Relaxed crystal structures

Cs2TeBr2F4 (I4/mmm), relaxed in r2SCAN:
{"group": "I4/mmm", "cell": {"a": 7.675, "c": 9.691}, "sites": [["Cs", "4d", 0, 0.5, 0.25], ["Te", "2a", 0, 0, 0], ["Br", "4e", 0, 0, 0.2862], ["F", "8i", 0.2687, 0, 0]]}

Cs2Hg3F6 (I4/mmm), relaxed in r2SCAN:
{"group": "I4/mmm", "cell": {"a": 6.672, "c": 11.578}, "sites": [["Cs", "4d", 0, 0.5, 0.25], ["Hg", "2a", 0, 0, 0], ["Hg", "4e", 0, 0, 0.394], ["F", "8h", 0.2369, 0.2369, 0], ["F", "4e", 0, 0, 0.2143]]}

CsRbTl2F4 (I4/mmm), relaxed in r2SCAN:
{"group": "I4/mmm", "cell": {"a": 6.93, "c": 6.83}, "sites": [["Cs", "2a", 0, 0, 0], ["Rb", "2b", 0, 0, 0.5], ["Tl", "4c", 0, 0.5, 0], ["F", "8f", 0.25, 0.25, 0.25]]}

Cs3TlF4 (I4/mmm), relaxed in r2SCAN:
{"group": "I4/mmm", "cell": {"a": 10.216, "c": 7.242}, "sites": [["Cs", "8f", 0.25, 0.25, 0.25], ["Cs", "4d", 0, 0.5, 0.25], ["Tl", "4e", 0, 0, 0.2227], ["F", "8i", 0.2151, 0, 0], ["F", "8j", 0.2243, 0.5, 0]]}

CsKTl2Cl4 (I4/mmm), relaxed in r2SCAN:
{"group": "I4/mmm", "cell": {"a": 7.834, "c": 7.81}, "sites": [["Cs", "2a", 0, 0, 0], ["K", "2b", 0, 0, 0.5], ["Tl", "4c", 0, 0.5, 0], ["Cl", "8f", 0.25, 0.25, 0.25]]}

CsRbTlCl3 (I4/mmm), relaxed in r2SCAN:
{"group": "I4/mmm", "cell": {"a": 5.624, "c": 23.862}, "sites": [["Tl", "2a", 0, 0, 0], ["Tl", "2b", 0, 0, 0.5], ["Cs", "4e", 0, 0, 0.1645], ["Rb", "4e", 0, 0, 0.3356], ["Cl", "8g", 0, 0.5, 0.079], ["Cl", "4d", 0, 0.5, 0.25]]}

CsTlBaCl4 (I4/mmm), relaxed in r2SCAN:
{"group": "I4/mmm", "cell": {"a": 5.363, "c": 31.47}, "sites": [["Tl", "2a", 0, 0, 0], ["Tl", "2b", 0, 0, 0.5], ["Ba", "4e", 0, 0, 0.1214], ["Cs", "4e", 0, 0, 0.2582], ["Cl", "8g", 0, 0.5, 0.0622], ["Cl", "8g", 0, 0.5, 0.1794]]}

CsTlSr2Cl6 (I4/mmm), relaxed in r2SCAN:
{"group": "I4/mmm", "cell": {"a": 5.135, "c": 45.01}, "sites": [["Tl", "2a", 0, 0, 0], ["Tl", "2b", 0, 0, 0.5], ["Sr", "4e", 0, 0, 0.0849], ["Sr", "4e", 0, 0, 0.3401], ["Cs", "4e", 0, 0, 0.2449], ["Cl", "8g", 0, 0.5, 0.0453], ["Cl", "8g", 0, 0.5, 0.1223], ["Cl", "8g", 0, 0.5, 0.1991]]}
